Relaxed structures: R-3m Sb2Te3(0001) on Pnma SrTa2O6(101)

6 cells of Sb2Te3(0001) on 1 of SrTa2O6(101), with [10-10] along [010]; the film is strained by +2.8% and −3.9% in the plane and +0.7% along its normal. The learned potential PET-MAD placed the film on the substrate, for up to three pairs of terminations. DFT then relaxed up to 6 Å on each side of the interface, with the rest of the substrate held and the rest of the film rigid, and the same atoms of each slab alone.

The interface (96 O, 36 Sb, 16 Sr, 32 Ta and 54 Te atoms), relaxed in r2SCAN+rVV10:
234
Lattice="7.6219 0 0 0 12.3511 0 0 0 64" pbc="T T F"
Sr 5.713 1.716 6.911
O 4.14 5.911 6.949
O 7.293 5.909 6.95
Sr 5.718 7.699 7.13
O 5.716 10.53 7.426
O 4.033 3.078 7.835
O 7.395 3.078 7.834
O 1.907 10.95 7.972
O 4.112 0.342 8.104
O 7.321 0.343 8.1
O 0.136 8.821 8.107
O 3.675 8.819 8.107
Ta 3.864 10.825 8.213
Ta 7.573 10.826 8.214
Ta 3.838 4.918 8.405
Ta 7.596 4.917 8.407
O 1.905 4.871 8.483
O 1.905 1.583 9.101
O 5.716 5.03 9.107
Ta 0.076 1.937 9.552
Ta 3.734 1.939 9.554
O 5.716 1.862 9.706
O 5.717 8.236 9.724
O 0.298 6.436 9.874
O 3.511 6.436 9.874
Ta 0.053 8.245 9.979
Ta 3.765 8.244 9.979
O 4.051 10.579 10.012
O 7.384 10.579 10.013
O 0.233 3.619 10.347
O 3.578 3.62 10.35
O 1.907 8.807 10.333
O 0.325 0.925 11.195
O 3.484 0.925 11.196
Sr 1.906 11.273 11.226
Sr 5.716 4.202 11.512
Sr 1.905 5.109 11.469
O 4.152 8.502 11.922
O 7.282 8.502 11.921
Sr 5.716 10.615 11.968
O 5.716 0.724 12.69
O 4.075 5.665 12.832
O 7.357 5.665 12.832
Ta 3.841 1.11 13.142
Ta 7.592 1.11 13.142
O 1.905 7.342 13.146
O 0.264 11.368 13.073
O 3.547 11.368 13.073
O 4.194 2.981 13.303
O 7.239 2.981 13.303
O 1.905 1.332 13.472
Ta 3.841 7.478 13.52
Ta 7.592 7.478 13.52
O 1.905 4.353 13.988
O 5.716 7.616 14.097
Ta 0.03 4.491 14.566
Ta 3.781 4.491 14.566
O 5.716 10.637 14.614
O 0.383 8.989 14.782
O 3.428 8.989 14.782
O 5.716 4.628 14.94
Ta 0.03 10.86 14.944
Ta 3.781 10.86 14.944
O 4.075 0.602 15.013
O 7.357 0.602 15.013
O 0.264 6.304 15.254
O 3.547 6.304 15.254
O 1.905 11.245 15.395
Sr 1.905 1.373 16.152
O 0.383 3.523 16.174
O 3.428 3.523 16.174
Sr 5.716 6.773 16.548
Sr 1.905 7.743 16.534
Sr 5.716 0.792 16.93
O 4.194 10.993 16.908
O 7.239 10.993 16.908
O 5.716 3.271 17.687
O 4.075 8.212 17.828
O 7.357 8.212 17.828
O 0.264 1.563 18.069
O 3.547 1.563 18.069
Ta 3.841 3.656 18.138
Ta 7.592 3.656 18.138
O 1.905 9.889 18.143
O 4.194 5.527 18.3
O 7.239 5.527 18.3
O 1.905 3.879 18.468
Ta 3.841 10.025 18.517
Ta 7.592 10.025 18.517
O 1.905 6.899 18.985
O 5.716 10.163 19.094
O 5.716 0.832 19.611
Ta 0.03 7.038 19.562
Ta 3.781 7.038 19.562
O 0.383 11.535 19.779
O 3.428 11.535 19.779
Ta 0.03 1.055 19.941
Ta 3.781 1.055 19.941
O 5.716 7.174 19.936
O 4.075 3.148 20.01
O 7.357 3.148 20.01
O 0.264 8.851 20.251
O 3.547 8.851 20.251
O 1.905 1.441 20.392
Sr 1.903 3.893 21.134
O 0.347 6.019 21.161
O 3.459 6.021 21.162
Sr 5.715 9.41 21.595
Sr 1.907 10.291 21.581
Sr 5.714 3.279 21.839
O 4.157 1.236 21.889
O 7.275 1.238 21.89
O 5.713 5.745 22.725
O 4.047 10.867 22.77
O 7.39 10.868 22.779
O 0.211 3.98 23.093
O 3.587 3.979 23.082
Ta 3.861 6.277 23.105
Ta 7.566 6.279 23.103
O 4.124 8.087 23.243
O 7.31 8.091 23.236
O 1.904 0.257 23.311
O 1.901 6.318 23.356
Ta 3.882 0.236 23.526
Ta 7.55 0.247 23.529
O 5.715 0.538 24.009
O 1.908 9.446 24.001
Ta 0.029 9.639 24.673
Ta 3.786 9.621 24.692
O 5.722 9.661 24.689
O 0.308 1.838 24.886
O 3.489 1.833 24.872
Ta 0.035 3.713 24.9
Ta 3.751 3.705 24.888
O 3.954 5.711 24.975
O 7.465 5.72 24.978
O 5.703 3.565 25.157
O 3.562 11.447 25.258
O 0.249 11.454 25.256
O 1.897 3.993 25.637
Sr 1.898 6.818 25.885
Sr 1.904 0.526 26.202
O 0.344 8.661 26.176
O 3.49 8.653 26.188
Te 6.871 8.426 28.645
Te 7.039 4.328 28.748
Te 3.096 10.462 28.694
Te 6.949 0.198 28.752
Te 3.242 2.311 28.823
Te 3.191 6.345 28.905
Sb 1.752 8.46 30.398
Sb 5.637 10.438 30.444
Sb 1.887 0.141 30.46
Sb 5.765 2.26 30.492
Sb 1.854 4.317 30.526
Sb 5.745 6.449 30.512
Te 4.296 8.438 32.425
Te 0.472 10.505 32.428
Te 4.306 0.207 32.465
Te 0.485 2.248 32.523
Te 4.302 4.312 32.527
Te 0.508 6.389 32.468
Sb 6.747 0.204 34.475
Sb 2.936 2.263 34.475
Sb 6.747 4.322 34.475
Sb 2.936 6.38 34.475
Sb 6.747 8.438 34.475
Sb 2.936 10.497 34.475
Te 1.637 0.205 36.184
Te 5.448 2.264 36.184
Te 1.637 4.322 36.184
Te 5.448 6.381 36.184
Te 1.637 8.439 36.184
Te 5.448 10.498 36.184
Te 4.311 0.206 39.247
Te 0.5 2.264 39.247
Te 4.311 4.323 39.247
Te 0.5 6.381 39.247
Te 4.311 8.44 39.247
Te 0.5 10.498 39.247
Sb 6.828 0.205 40.953
Sb 3.017 2.263 40.953
Sb 6.828 4.322 40.953
Sb 3.017 6.38 40.953
Sb 6.828 8.439 40.953
Sb 3.017 10.497 40.953
Te 1.704 0.205 42.938
Te 5.515 2.264 42.938
Te 1.704 4.322 42.938
Te 5.515 6.381 42.938
Te 1.704 8.439 42.938
Te 5.515 10.498 42.938
Sb 4.207 0.204 44.923
Sb 0.396 2.263 44.923
Sb 4.207 4.322 44.923
Sb 0.396 6.38 44.923
Sb 4.207 8.438 44.923
Sb 0.396 10.497 44.923
Te 6.719 0.205 46.632
Te 2.908 2.264 46.632
Te 6.719 4.322 46.632
Te 2.908 6.381 46.632
Te 6.719 8.439 46.632
Te 2.908 10.498 46.632
Te 1.77 0.206 49.695
Te 5.581 2.264 49.695
Te 1.77 4.323 49.695
Te 5.581 6.381 49.695
Te 1.77 8.44 49.695
Te 5.581 10.498 49.695
Sb 4.288 0.205 51.402
Sb 0.477 2.263 51.402
Sb 4.288 4.322 51.402
Sb 0.477 6.38 51.402
Sb 4.288 8.439 51.402
Sb 0.477 10.497 51.402
Te 6.737 0.206 53.371
Te 2.927 2.264 53.371
Te 6.737 4.323 53.371
Te 2.927 6.381 53.371
Te 6.737 8.44 53.371
Te 2.927 10.498 53.371
Sb 1.584 0.206 55.357
Sb 5.395 2.265 55.357
Sb 1.584 4.323 55.357
Sb 5.395 6.382 55.357
Sb 1.584 8.44 55.357
Sb 5.395 10.499 55.357
Te 4.076 0.206 57.058
Te 0.265 2.264 57.058
Te 4.076 4.323 57.058
Te 0.265 6.381 57.058
Te 4.076 8.44 57.058
Te 0.265 10.498 57.058

The strained slab of R-3m Sb2Te3(0001) alone (36 Sb and 54 Te atoms), relaxed in r2SCAN+rVV10:
90
Lattice="7.6219 0 0 0 12.3511 0 0 0 43.2" pbc="T T F"
Te 6.944 0.21 7.478
Te 3.133 2.269 7.478
Te 6.944 4.327 7.478
Te 3.133 6.386 7.478
Te 6.944 8.444 7.478
Te 3.133 10.503 7.478
Sb 1.825 0.215 9.177
Sb 5.636 2.274 9.177
Sb 1.825 4.332 9.177
Sb 5.636 6.391 9.177
Sb 1.825 8.449 9.177
Sb 5.636 10.508 9.177
Te 4.286 0.212 11.161
Te 0.475 2.27 11.161
Te 4.286 4.329 11.161
Te 0.475 6.387 11.161
Te 4.286 8.446 11.161
Te 0.475 10.504 11.161
Sb 6.734 0.211 13.138
Sb 2.923 2.27 13.138
Sb 6.734 4.328 13.138
Sb 2.923 6.387 13.138
Sb 6.734 8.445 13.138
Sb 2.923 10.504 13.138
Te 1.625 0.212 14.847
Te 5.435 2.271 14.847
Te 1.625 4.329 14.847
Te 5.435 6.388 14.847
Te 1.625 8.446 14.847
Te 5.435 10.505 14.847
Te 4.298 0.212 17.91
Te 0.487 2.271 17.91
Te 4.298 4.33 17.91
Te 0.487 6.388 17.91
Te 4.298 8.447 17.91
Te 0.487 10.505 17.91
Sb 6.815 0.211 19.616
Sb 3.004 2.27 19.616
Sb 6.815 4.328 19.616
Sb 3.004 6.387 19.616
Sb 6.815 8.445 19.616
Sb 3.004 10.504 19.616
Te 1.691 0.212 21.601
Te 5.502 2.27 21.601
Te 1.691 4.329 21.601
Te 5.502 6.387 21.601
Te 1.691 8.446 21.601
Te 5.502 10.504 21.601
Sb 4.194 0.211 23.586
Sb 0.383 2.27 23.586
Sb 4.194 4.328 23.586
Sb 0.383 6.387 23.586
Sb 4.194 8.445 23.586
Sb 0.383 10.504 23.586
Te 6.706 0.212 25.295
Te 2.895 2.271 25.295
Te 6.706 4.329 25.295
Te 2.895 6.388 25.295
Te 6.706 8.446 25.295
Te 2.895 10.505 25.295
Te 1.758 0.212 28.358
Te 5.569 2.271 28.358
Te 1.758 4.33 28.358
Te 5.569 6.388 28.358
Te 1.758 8.447 28.358
Te 5.569 10.505 28.358
Sb 4.275 0.211 30.065
Sb 0.464 2.27 30.065
Sb 4.275 4.328 30.065
Sb 0.464 6.387 30.065
Sb 4.275 8.445 30.065
Sb 0.464 10.504 30.065
Te 6.725 0.212 32.035
Te 2.914 2.271 32.035
Te 6.725 4.33 32.035
Te 2.914 6.388 32.035
Te 6.725 8.447 32.035
Te 2.914 10.505 32.035
Sb 1.571 0.213 34.02
Sb 5.382 2.271 34.02
Sb 1.571 4.33 34.02
Sb 5.382 6.388 34.02
Sb 1.571 8.447 34.02
Sb 5.382 10.505 34.02
Te 4.063 0.213 35.722
Te 0.252 2.271 35.722
Te 4.063 4.33 35.722
Te 0.252 6.388 35.722
Te 4.063 8.447 35.722
Te 0.252 10.505 35.722

The interface (96 O, 36 Sb, 16 Sr, 32 Ta and 54 Te atoms), relaxed in r2SCAN+rVV10:
234
Lattice="7.6219 0 0 0 12.3511 0 0 0 64" pbc="T T F"
Sr 1.905 2.705 6.894
O 4.163 5.93 6.998
O 7.266 5.927 6.994
Sr 5.716 7.763 7.143
O 5.715 10.528 7.515
O 4.02 3.101 7.872
O 7.411 3.101 7.87
O 1.906 10.972 7.959
O 0.148 8.823 8.141
O 3.662 8.82 8.141
O 1.904 4.75 8.249
O 4.074 0.354 8.303
O 7.359 0.354 8.302
Ta 3.874 10.859 8.259
Ta 7.56 10.859 8.259
Ta 3.875 4.948 8.467
Ta 7.556 4.947 8.465
O 1.905 1.737 9.055
O 5.716 5.062 9.18
Ta 0.003 1.956 9.592
Ta 3.812 1.956 9.593
O 5.716 8.165 9.738
O 0.393 6.432 9.857
O 3.416 6.431 9.86
O 5.717 1.972 9.966
Ta 0.062 8.245 9.987
Ta 3.755 8.244 9.987
O 4.047 10.534 10.058
O 7.387 10.535 10.058
O 0.234 3.675 10.356
O 3.576 3.675 10.359
O 1.906 8.806 10.374
O 0.368 0.952 11.221
O 3.442 0.952 11.221
Sr 1.906 11.264 11.26
Sr 1.905 5.093 11.542
Sr 5.716 4.187 11.566
O 4.156 8.481 11.941
O 7.277 8.48 11.941
Sr 5.716 10.596 11.999
O 5.716 0.724 12.718
O 4.075 5.665 12.859
O 7.357 5.665 12.859
O 0.264 11.368 13.101
O 3.547 11.368 13.101
Ta 3.841 1.11 13.17
Ta 7.592 1.11 13.17
O 1.905 7.342 13.174
O 4.194 2.981 13.332
O 7.239 2.981 13.332
O 1.905 1.332 13.499
Ta 3.841 7.478 13.548
Ta 7.592 7.478 13.548
O 1.905 4.353 14.016
O 5.716 7.616 14.125
Ta 0.03 4.491 14.594
Ta 3.781 4.491 14.594
O 5.716 10.637 14.642
O 0.383 8.989 14.81
O 3.428 8.989 14.81
O 4.075 0.602 15.041
O 7.357 0.602 15.041
O 5.716 4.628 14.967
Ta 0.03 10.86 14.972
Ta 3.781 10.86 14.972
O 0.264 6.304 15.282
O 3.547 6.304 15.282
O 1.905 11.245 15.423
Sr 1.905 1.373 16.18
O 0.383 3.523 16.202
O 3.428 3.523 16.202
Sr 5.716 6.773 16.576
Sr 1.905 7.743 16.562
O 4.194 10.993 16.936
O 7.239 10.993 16.936
Sr 5.716 0.792 16.958
O 5.716 3.271 17.715
O 4.075 8.212 17.856
O 7.357 8.212 17.856
O 0.264 1.563 18.097
O 3.547 1.563 18.097
Ta 3.841 3.656 18.166
Ta 7.592 3.656 18.166
O 1.905 9.889 18.171
O 4.194 5.527 18.328
O 7.239 5.527 18.328
O 1.905 3.879 18.496
Ta 3.841 10.025 18.544
Ta 7.592 10.025 18.544
O 1.905 6.899 19.013
O 5.716 10.163 19.122
O 5.716 0.832 19.639
Ta 0.03 7.038 19.59
Ta 3.781 7.038 19.59
O 0.383 11.535 19.807
O 3.428 11.535 19.807
Ta 0.03 1.055 19.968
Ta 3.781 1.055 19.968
O 4.075 3.148 20.038
O 7.357 3.148 20.038
O 5.716 7.174 19.964
O 0.264 8.851 20.279
O 3.547 8.851 20.279
O 1.905 1.441 20.42
Sr 1.905 3.91 21.154
O 0.349 6.041 21.204
O 3.457 6.044 21.207
Sr 5.718 9.415 21.587
Sr 1.905 10.297 21.576
O 4.18 1.232 21.915
O 7.251 1.227 21.915
Sr 5.711 3.283 21.864
O 5.709 5.747 22.759
O 4.051 10.834 22.801
O 7.381 10.828 22.807
O 1.905 0.186 23.133
O 0.215 4.003 23.104
O 3.585 4.005 23.122
Ta 3.862 6.277 23.164
Ta 7.555 6.277 23.155
O 4.201 8.094 23.302
O 7.23 8.094 23.314
O 1.899 6.384 23.414
Ta 0.003 0.225 23.529
Ta 3.805 0.233 23.533
O 5.716 0.439 24.03
O 1.904 9.474 23.988
Ta 0.058 9.604 24.689
Ta 3.765 9.613 24.669
O 0.254 1.815 24.807
O 3.548 1.819 24.82
Ta 0.047 3.663 24.908
Ta 3.747 3.67 24.928
O 5.72 9.793 24.941
O 3.956 5.704 25.02
O 7.452 5.7 25.004
O 5.71 3.542 25.244
O 0.213 11.446 25.272
O 3.606 11.452 25.263
O 1.884 3.984 25.639
Sr 1.879 6.719 25.97
O 3.435 8.618 26.143
O 0.374 8.622 26.183
Sr 5.725 12.023 26.245
Te 7.197 9.869 28.739
Te 7.26 1.685 28.772
Te 3.485 3.735 28.762
Te 7.231 5.793 28.776
Te 3.43 7.856 28.833
Te 3.354 11.952 28.809
Sb 2.18 1.685 30.527
Sb 5.944 3.719 30.453
Sb 2.15 5.821 30.52
Sb 5.92 7.832 30.5
Sb 2.091 9.887 30.528
Sb 5.945 11.9 30.464
Te 4.556 1.682 32.507
Te 0.749 3.715 32.546
Te 4.582 5.782 32.499
Te 0.778 7.833 32.481
Te 4.571 9.908 32.466
Te 0.766 11.976 32.472
Sb 7.021 1.668 34.492
Sb 3.209 3.727 34.492
Sb 7.021 5.785 34.492
Sb 3.209 7.844 34.492
Sb 7.021 9.902 34.492
Sb 3.209 11.961 34.492
Te 1.911 1.669 36.2
Te 5.722 3.728 36.2
Te 1.911 5.786 36.2
Te 5.722 7.845 36.2
Te 1.911 9.903 36.2
Te 5.722 11.962 36.2
Te 4.584 1.67 39.264
Te 0.773 3.728 39.264
Te 4.584 5.787 39.264
Te 0.773 7.845 39.264
Te 4.584 9.904 39.264
Te 0.773 11.962 39.264
Sb 7.102 1.669 40.97
Sb 3.291 3.727 40.97
Sb 7.102 5.785 40.97
Sb 3.291 7.844 40.97
Sb 7.102 9.903 40.97
Sb 3.291 11.961 40.97
Te 1.978 1.669 42.955
Te 5.788 3.728 42.955
Te 1.978 5.786 42.955
Te 5.788 7.845 42.955
Te 1.978 9.903 42.955
Te 5.788 11.962 42.955
Sb 4.48 1.668 44.94
Sb 0.669 3.727 44.94
Sb 4.48 5.785 44.94
Sb 0.669 7.844 44.94
Sb 4.48 9.902 44.94
Sb 0.669 11.961 44.94
Te 6.992 1.669 46.649
Te 3.181 3.728 46.649
Te 6.992 5.786 46.649
Te 3.181 7.845 46.649
Te 6.992 9.903 46.649
Te 3.181 11.962 46.649
Te 2.044 1.67 49.712
Te 5.855 3.728 49.712
Te 2.044 5.787 49.712
Te 5.855 7.845 49.712
Te 2.044 9.904 49.712
Te 5.855 11.962 49.712
Sb 4.561 1.669 51.419
Sb 0.75 3.727 51.419
Sb 4.561 5.785 51.419
Sb 0.75 7.844 51.419
Sb 4.561 9.903 51.419
Sb 0.75 11.961 51.419
Te 7.011 1.67 53.388
Te 3.2 3.728 53.388
Te 7.011 5.787 53.388
Te 3.2 7.845 53.388
Te 7.011 9.904 53.388
Te 3.2 11.962 53.388
Sb 1.857 1.67 55.374
Sb 5.668 3.728 55.374
Sb 1.857 5.787 55.374
Sb 5.668 7.845 55.374
Sb 1.857 9.904 55.374
Sb 5.668 11.963 55.374
Te 4.349 1.67 57.075
Te 0.538 3.728 57.075
Te 4.349 5.787 57.075
Te 0.538 7.845 57.075
Te 4.349 9.904 57.075
Te 0.538 11.962 57.075

The interface (96 O, 36 Sb, 16 Sr, 32 Ta and 54 Te atoms), relaxed in r2SCAN+rVV10:
234
Lattice="7.6219 0 0 0 12.3511 0 0 0 64.8" pbc="T T F"
O 3.958 11.691 6.842
O 4.057 5.96 7.303
Sr 5.389 1.343 7.45
Sr 5.615 7.776 7.862
O 5.86 10.458 8.14
O 7.255 2.986 8.479
O 4.077 3.144 8.463
Ta 3.781 10.985 8.487
O 1.757 5.002 8.583
O 3.663 8.952 8.621
O 1.814 11.041 8.665
Ta 3.726 5.06 8.805
O 0.194 8.727 8.779
Ta 7.554 10.707 8.943
O 7.184 0.312 8.97
O 5.944 5.404 9.015
O 4.149 0.391 9.248
Ta 0.026 4.657 9.272
O 1.831 1.864 9.785
O 3.565 6.536 10.124
Ta 7.537 1.767 10.174
Ta 3.667 2.081 10.23
O 5.743 8.152 10.344
O 0.368 6.346 10.536
Ta 3.768 8.47 10.53
O 5.7 2.142 10.617
O 4.042 10.415 10.649
Ta 0.041 8.161 10.661
O 7.412 10.443 10.752
O 0.199 3.746 10.92
O 3.586 3.893 10.873
O 1.895 8.697 11.018
O 0.332 0.922 11.835
Sr 1.985 11.253 11.808
O 3.408 1.093 11.89
Sr 1.971 5.232 12.183
Sr 5.677 4.177 12.26
O 4.154 8.407 12.554
O 7.252 8.446 12.578
Sr 5.687 10.579 12.591
O 5.716 0.724 13.355
O 4.075 5.665 13.496
O 7.357 5.665 13.496
O 0.264 11.368 13.737
O 3.547 11.368 13.737
Ta 3.841 1.11 13.807
Ta 7.592 1.11 13.807
O 1.905 7.342 13.811
O 4.194 2.981 13.968
O 7.239 2.981 13.968
O 1.905 1.332 14.136
Ta 3.841 7.478 14.185
Ta 7.592 7.478 14.185
O 1.905 4.353 14.653
O 5.716 7.616 14.762
Ta 0.03 4.491 15.23
Ta 3.781 4.491 15.23
O 5.716 10.637 15.279
O 0.383 8.989 15.447
O 3.428 8.989 15.447
O 5.716 4.628 15.604
Ta 0.03 10.86 15.609
Ta 3.781 10.86 15.609
O 4.075 0.602 15.678
O 7.357 0.602 15.678
O 0.264 6.304 15.919
O 3.547 6.304 15.919
O 1.905 11.245 16.06
Sr 1.905 1.373 16.817
O 0.383 3.523 16.839
O 3.428 3.523 16.839
Sr 5.716 6.773 17.213
Sr 1.905 7.743 17.199
Sr 5.716 0.792 17.595
O 4.194 10.993 17.573
O 7.239 10.993 17.573
O 5.716 3.271 18.352
O 4.075 8.212 18.493
O 7.357 8.212 18.493
O 0.264 1.563 18.734
O 3.547 1.563 18.734
Ta 3.841 3.656 18.803
Ta 7.592 3.656 18.803
O 1.905 9.889 18.808
O 4.194 5.527 18.965
O 7.239 5.527 18.965
O 1.905 3.879 19.133
Ta 3.841 10.025 19.181
Ta 7.592 10.025 19.181
O 1.905 6.899 19.65
O 5.716 10.163 19.759
Ta 0.03 7.038 20.227
Ta 3.781 7.038 20.227
O 5.716 0.832 20.276
O 0.383 11.535 20.444
O 3.428 11.535 20.444
Ta 0.03 1.055 20.605
Ta 3.781 1.055 20.605
O 5.716 7.174 20.601
O 4.075 3.148 20.674
O 7.357 3.148 20.674
O 0.264 8.851 20.916
O 3.547 8.851 20.916
O 1.905 1.441 21.057
Sr 1.878 3.92 21.822
O 3.429 6.075 21.835
O 0.35 6.105 21.854
Sr 5.777 9.302 22.216
Sr 1.868 10.321 22.165
O 7.222 1.094 22.532
O 4.147 1.252 22.574
Sr 5.785 3.286 22.592
O 5.699 5.845 23.378
O 4.024 10.786 23.497
O 7.392 10.642 23.554
O 3.588 4.087 23.669
O 1.89 0.052 23.788
O 0.228 4.116 23.762
Ta 3.842 6.361 23.755
Ta 7.572 6.063 23.867
O 4.171 8.181 23.884
O 1.92 6.397 24.07
Ta 7.5 0.113 24.188
Ta 3.749 0.41 24.239
O 7.351 7.999 24.269
O 5.653 0.348 24.633
Ta 3.836 9.867 25.134
O 0.349 1.782 25.211
O 2.093 9.166 25.337
O 3.365 1.867 25.429
Ta 3.738 3.818 25.476
O 3.998 5.79 25.634
Ta 7.545 9.48 25.583
O 5.625 3.48 25.688
O 7.441 5.584 25.777
O 5.577 9.551 25.837
Ta 7.597 3.559 25.914
O 0.264 11.385 25.943
O 3.454 11.541 25.919
O 2.011 4.068 26.239
Sr 1.792 6.733 26.555
Sr 1.631 0.773 26.992
O 0.243 8.583 27.108
O 0.059 2.939 27.61
Te 6.356 0.812 29.603
Te 6.367 4.97 29.626
Te 6.32 9.062 29.614
Te 2.606 2.911 29.655
Te 2.529 11.087 29.681
Te 2.606 7.02 29.799
Sb 3.83 0.836 31.349
Sb 0.037 2.882 31.264
Sb 0 11.122 31.324
Sb 3.952 4.943 31.421
Sb 0.02 7.018 31.363
Sb 3.98 9.096 31.44
Te 1.395 0.834 33.336
Te 5.228 2.867 33.338
Te 1.387 4.942 33.348
Te 5.197 7.009 33.343
Te 1.382 9.069 33.403
Te 5.212 11.141 33.379
Sb 6.572 0.831 35.356
Sb 2.761 2.889 35.356
Sb 6.572 4.948 35.356
Sb 2.761 7.006 35.356
Sb 6.572 9.065 35.356
Sb 2.761 11.123 35.356
Te 4.06 0.832 37.064
Te 0.249 2.89 37.064
Te 4.06 4.949 37.064
Te 0.249 7.007 37.064
Te 4.06 9.066 37.064
Te 0.249 11.124 37.064
Te 1.386 0.832 40.127
Te 5.197 2.891 40.127
Te 1.386 4.949 40.127
Te 5.197 7.008 40.127
Te 1.386 9.066 40.127
Te 5.197 11.125 40.127
Sb 6.491 0.831 41.834
Sb 2.68 2.89 41.834
Sb 6.491 4.948 41.834
Sb 2.68 7.007 41.834
Sb 6.491 9.065 41.834
Sb 2.68 11.124 41.834
Te 3.993 0.832 43.819
Te 0.182 2.89 43.819
Te 3.993 4.949 43.819
Te 0.182 7.007 43.819
Te 3.993 9.066 43.819
Te 0.182 11.124 43.819
Sb 1.491 0.831 45.804
Sb 5.302 2.889 45.804
Sb 1.491 4.948 45.804
Sb 5.302 7.006 45.804
Sb 1.491 9.065 45.804
Sb 5.302 11.123 45.804
Te 6.601 0.832 47.513
Te 2.79 2.89 47.513
Te 6.601 4.949 47.513
Te 2.79 7.007 47.513
Te 6.601 9.066 47.513
Te 2.79 11.124 47.513
Te 3.927 0.832 50.576
Te 0.116 2.891 50.576
Te 3.927 4.949 50.576
Te 0.116 7.008 50.576
Te 3.927 9.066 50.576
Te 0.116 11.125 50.576
Sb 1.41 0.831 52.282
Sb 5.221 2.89 52.282
Sb 1.41 4.948 52.282
Sb 5.221 7.007 52.282
Sb 1.41 9.065 52.282
Sb 5.221 11.124 52.282
Te 6.582 0.832 54.252
Te 2.771 2.891 54.252
Te 6.582 4.949 54.252
Te 2.771 7.008 54.252
Te 6.582 9.066 54.252
Te 2.771 11.125 54.252
Sb 4.113 0.833 56.238
Sb 0.302 2.891 56.238
Sb 4.113 4.95 56.238
Sb 0.302 7.008 56.238
Sb 4.113 9.067 56.238
Sb 0.302 11.125 56.238
Te 1.622 0.832 57.939
Te 5.433 2.891 57.939
Te 1.622 4.949 57.939
Te 5.433 7.008 57.939
Te 1.622 9.066 57.939
Te 5.433 11.125 57.939
